Relaxed crystal structures

ZnIn2PbP4 (I-42m), relaxed in r2SCAN:
{"group": "I-42m", "cell": {"a": 5.823, "c": 11.709}, "sites": [["Zn", "2a", 0, 0, 0], ["In", "4d", 0, 0.5, 0.25], ["Pb", "2b", 0, 0, 0.5], ["P", "8i", 0.2326, 0.2326, 0.1219]]}
